Relaxed structures: MgSiPAs

In MgSiPAs, every Mg atom was replaced by Ca or Cd. Each began in the structure of MgSiPAs, and the atoms and the lattice relaxed within its symmetry.

MgSiPAs (I212121), relaxed in r2SCAN:
{"group": "I2_12_12_1", "cell": {"a": 5.779, "b": 5.854, "c": 10.439}, "sites": [["As", "4a", 0.2162, 0, 0.25], ["Mg", "4c", 0, 0.25, 0.6172], ["P", "4b", 0.25, 0.4548, 0], ["Si", "4c", 0, 0.25, 0.121]]}

MgSiPAs (I212121), relaxed in r2SCAN+D3(BJ):
{"group": "I2_12_12_1", "cell": {"a": 5.757, "b": 5.832, "c": 10.357}, "sites": [["As", "4a", 0.2168, 0, 0.25], ["Mg", "4c", 0, 0.25, 0.617], ["P", "4b", 0.25, 0.4552, 0], ["Si", "4c", 0, 0.25, 0.1211]]}

CaSiPAs (I212121), unstable to distortion according to a learned potential, relaxed in PBEsol:
{"group": "I2_12_12_1", "cell": {"a": 6.696, "b": 6.718, "c": 7.88}, "sites": [["As", "4a", 0.1823, 0.5, 0.75], ["Ca", "4c", 0, 0.25, 0.3911], ["P", "4b", 0.25, 0.0762, 0], ["Si", "4c", 0, 0.25, 0.8832]]}

CaSiPAs (I212121), unstable to distortion according to a learned potential, relaxed in r2SCAN+D3(BJ):
{"group": "I2_12_12_1", "cell": {"a": 6.669, "b": 6.7, "c": 8.001}, "sites": [["As", "4a", 0.1806, 0.5, 0.75], ["Ca", "4c", 0, 0.25, 0.3907], ["P", "4b", 0.25, 0.078, 0], ["Si", "4c", 0, 0.25, 0.8826]]}

CdSiPAs (I212121), relaxed in r2SCAN+D3(BJ):
{"group": "I2_12_12_1", "cell": {"a": 5.734, "b": 5.815, "c": 10.65}, "sites": [["As", "4a", 0.2122, 0, 0.25], ["Cd", "4c", 0, 0.25, 0.617], ["P", "4b", 0.25, 0.4519, 0], ["Si", "4c", 0, 0.25, 0.1209]]}

CdSiPAs (I212121), held on the lattice of MgSiPAs, relaxed in r2SCAN:
{"group": "I2_12_12_1", "cell": {"a": 5.779, "b": 5.853, "c": 10.439}, "sites": [["As", "4a", 0.2116, 0, 0.25], ["Cd", "4c", 0, 0.25, 0.617], ["P", "4b", 0.25, 0.4515, 0], ["Si", "4c", 0, 0.25, 0.1208]]}

CdSiPAs (I212121), held on the lattice of MgSiPAs, relaxed in PBEsol:
{"group": "I2_12_12_1", "cell": {"a": 5.787, "b": 5.873, "c": 10.329}, "sites": [["As", "4a", 0.2148, 0, 0.25], ["Cd", "4c", 0, 0.25, 0.6162], ["P", "4b", 0.25, 0.454, 0], ["Si", "4c", 0, 0.25, 0.1208]]}

CdSiPAs (I212121), held on the lattice of MgSiPAs, relaxed in r2SCAN+D3(BJ):
{"group": "I2_12_12_1", "cell": {"a": 5.757, "b": 5.831, "c": 10.359}, "sites": [["As", "4a", 0.212, 0, 0.25], ["Cd", "4c", 0, 0.25, 0.6167], ["P", "4b", 0.25, 0.4518, 0], ["Si", "4c", 0, 0.25, 0.1209]]}
